Relaxed point defects in Sn3Te7Ca4 (R-3m)

Each is one defect in a periodic cell, named by the atoms that it adds and removes. Nearby atoms may have rearranged, and its site needn't be the most stable one. Unless it was free, the lattice is the bulk crystal's, which may come from another functional.

Na in place of one Ca atom (Ca63NaSn48Te112, charge -1), relaxed in r2SCAN+rVV10:
224
Lattice="-17.955 0 0 -8.9775 -15.5495 0 -8.9775 5.1832 25.8914" pbc="T T T"
Sn -20.193 -11.657 0.012
Sn -15.719 -11.657 0.01
Sn -11.225 -11.651 -0.002
Sn -17.956 -7.784 0.011
Sn -2.253 -3.893 -0.002
Sn -13.458 -0.004 -0.002
Te -22.446 -12.959 1.863
Te -13.465 -12.956 1.864
Te -8.978 -12.957 1.863
Te -17.956 -12.942 1.873
Te -20.191 -9.076 1.873
Te -15.724 -9.079 1.876
Te -11.226 -9.073 1.864
Te -6.73 -9.073 1.864
Te -17.957 -5.18 1.864
Te -13.472 -5.184 1.863
Te -8.978 -5.183 1.858
Te -4.487 -5.181 1.863
Te -15.713 -1.295 1.863
Te -11.225 -1.292 1.864
Te -6.733 -1.289 1.864
Te -2.245 -1.294 1.864
Ca -24.688 -14.254 3.699
Ca -20.193 -14.251 3.694
Ca -11.221 -14.253 3.699
Ca -15.717 -14.248 3.695
Ca -22.437 -10.363 3.695
Ca -17.957 -10.365 3.702
Ca -13.472 -10.361 3.695
Ca -8.977 -10.362 3.694
Ca -20.201 -6.485 3.694
Ca -15.712 -6.487 3.695
Ca -11.226 -6.481 3.692
Ca -6.729 -6.481 3.693
Ca -17.955 -2.592 3.7
Ca -13.464 -2.594 3.694
Ca -8.978 -2.587 3.692
Ca -4.492 -2.592 3.695
Te -24.687 -11.662 5.545
Te -11.221 -11.661 5.545
Te -8.976 -7.774 5.544
Te -20.2 -3.888 5.546
Te -15.709 -3.89 5.546
Te -11.219 -3.889 5.545
Te -6.734 -3.889 5.545
Te -17.954 -0.001 5.549
Te -13.464 -0.002 5.546
Te -4.489 0 5.546
Te -20.201 -11.665 5.555
Te -15.708 -11.663 5.554
Te -22.444 -7.776 5.551
Te -17.956 -7.771 5.556
Te -13.464 -7.774 5.551
Te -8.975 -0.002 5.55
Sn -26.933 -12.957 7.408
Sn -22.444 -12.959 7.408
Sn -17.955 -12.958 7.408
Sn -13.466 -12.957 7.408
Sn -24.689 -9.071 7.405
Sn -20.2 -9.071 7.408
Sn -15.712 -9.07 7.408
Sn -11.222 -9.071 7.406
Sn -22.445 -5.183 7.405
Sn -17.956 -5.183 7.408
Sn -13.466 -5.183 7.406
Sn -8.978 -5.184 7.403
Sn -20.201 -1.296 7.408
Sn -15.71 -1.297 7.408
Sn -11.222 -1.296 7.406
Sn -6.733 -1.296 7.406
Te -26.932 -10.366 9.271
Te -22.446 -10.366 9.27
Te -17.955 -10.365 9.269
Te -13.463 -10.365 9.27
Te -24.689 -6.478 9.269
Te -20.2 -6.475 9.27
Te -15.709 -6.474 9.27
Te -11.219 -6.477 9.269
Te -22.443 -2.591 9.27
Te -17.954 -2.588 9.274
Te -13.465 -2.59 9.271
Te -8.976 -2.592 9.269
Te -20.195 1.296 9.273
Te -15.711 1.296 9.272
Te -11.223 1.295 9.27
Te -6.729 1.294 9.27
Ca -29.177 -11.662 11.12
Ca -24.691 -11.663 11.12
Ca -20.201 -11.663 11.117
Ca -15.711 -11.662 11.116
Ca -26.934 -7.776 11.119
Ca -22.447 -7.774 11.117
Ca -17.956 -7.774 11.117
Ca -13.466 -7.773 11.117
Ca -24.688 -3.887 11.119
Ca -20.201 -3.886 11.12
Ca -15.712 -3.885 11.121
Ca -11.224 -3.886 11.119
Ca -22.443 -0.001 11.12
Ca -17.955 0.001 11.123
Ca -13.468 -0.001 11.12
Ca -8.978 -0.002 11.117
Te -24.69 -9.071 12.946
Te -20.203 -9.069 12.936
Te -15.709 -9.071 12.935
Te -11.225 -9.071 12.946
Te -22.444 -5.183 12.946
Te -17.958 -5.181 12.941
Te -13.469 -5.182 12.945
Te -8.98 -5.182 12.943
Te -20.2 -1.295 12.948
Te -15.713 -1.294 12.948
Te -11.224 -1.294 12.946
Te -6.734 -1.295 12.946
Te -17.957 2.591 12.948
Te -13.469 2.591 12.94
Te -8.976 2.589 12.934
Te -4.49 2.592 12.94
Ca -26.935 -10.369 14.781
Ca -22.439 -10.37 14.779
Ca -17.956 -10.367 14.772
Ca -13.475 -10.37 14.779
Ca -24.691 -6.479 14.775
Ca -20.195 -6.484 14.779
Ca -15.719 -6.482 14.778
Ca -11.225 -6.478 14.775
Ca -22.443 -2.59 14.78
Ca -17.957 -2.596 14.781
Ca -13.471 -2.589 14.78
Ca -8.98 -2.591 14.775
Ca -20.206 1.298 14.781
Ca -15.709 1.299 14.782
Ca -11.223 1.305 14.778
Ca -6.735 1.304 14.779
Te -29.183 -11.66 16.615
Te -24.688 -11.659 16.614
Te -20.191 -11.656 16.604
Te -15.724 -11.656 16.606
Te -26.937 -7.775 16.616
Te -22.45 -7.775 16.615
Te -17.958 -7.788 16.605
Te -13.47 -7.773 16.615
Te -24.694 -3.889 16.616
Te -20.205 -3.893 16.615
Te -15.713 -3.891 16.613
Te -11.227 -3.888 16.616
Te -22.452 -0.001 16.615
Te -17.96 0 16.619
Te -13.465 0.002 16.613
Te -8.983 -0.002 16.615
Sn -29.184 -9.079 18.48
Sn -24.688 -9.081 18.479
Sn -20.194 -9.075 18.466
Sn -15.721 -9.075 18.465
Sn -26.936 -5.183 18.483
Sn -22.437 -5.181 18.48
Sn -13.48 -5.179 18.479
Sn -17.957 -5.142 18.504
Sn -24.684 -1.288 18.48
Sn -20.183 -1.287 18.508
Sn -15.73 -1.283 18.511
Sn -11.231 -1.287 18.48
Sn -22.413 2.571 18.504
Sn -17.962 2.571 18.512
Sn -13.504 2.573 18.505
Sn -8.98 2.601 18.466
Te -31.424 -10.364 20.342
Te -26.936 -10.367 20.344
Te -22.448 -10.363 20.342
Te -17.958 -10.365 20.34
Te -29.18 -6.476 20.343
Te -24.693 -6.477 20.342
Te -20.205 -6.478 20.341
Te -15.712 -6.478 20.341
Te -26.936 -2.593 20.342
Te -22.446 -2.59 20.344
Te -17.956 -2.61 20.32
Te -13.471 -2.589 20.344
Te -24.692 1.295 20.341
Te -20.22 1.307 20.322
Te -15.695 1.307 20.32
Te -11.223 1.296 20.341
Ca -31.424 -7.774 22.185
Ca -26.936 -7.776 22.189
Ca -22.446 -7.775 22.185
Ca -17.957 -7.773 22.18
Ca -29.181 -3.886 22.189
Ca -24.688 -3.887 22.189
Ca -20.193 -3.876 22.184
Ca -15.719 -3.875 22.184
Ca -26.935 0 22.184
Ca -22.432 -0.001 22.185
Na -17.955 0.001 22.184
Ca -13.482 0.002 22.184
Ca -24.69 3.886 22.18
Ca -20.197 3.875 22.185
Ca -15.72 3.875 22.184
Ca -11.225 3.887 22.18
Te -33.669 -9.073 24.026
Te -29.182 -9.072 24.029
Te -24.688 -9.072 24.029
Te -20.199 -9.072 24.027
Te -31.424 -5.186 24.028
Te -26.934 -5.184 24.029
Te -22.443 -5.187 24.029
Te -17.955 -5.185 24.027
Te -29.177 -1.294 24.029
Te -24.69 -1.296 24.028
Te -20.219 -1.309 24.05
Te -15.694 -1.306 24.049
Te -26.935 2.593 24.027
Te -22.447 2.589 24.026
Te -17.957 2.612 24.048
Te -13.467 2.592 24.026
Sn -15.708 -6.47 25.889
Sn -22.41 -2.573 25.863
Sn -17.952 -2.57 25.857
Sn -13.501 -2.569 25.864
Sn -24.685 1.288 25.888
Sn -20.184 1.282 25.856
Sn -15.732 1.29 25.858
Sn -17.957 5.144 25.865
Sn -13.477 5.182 25.889
Sn -8.979 5.183 25.886
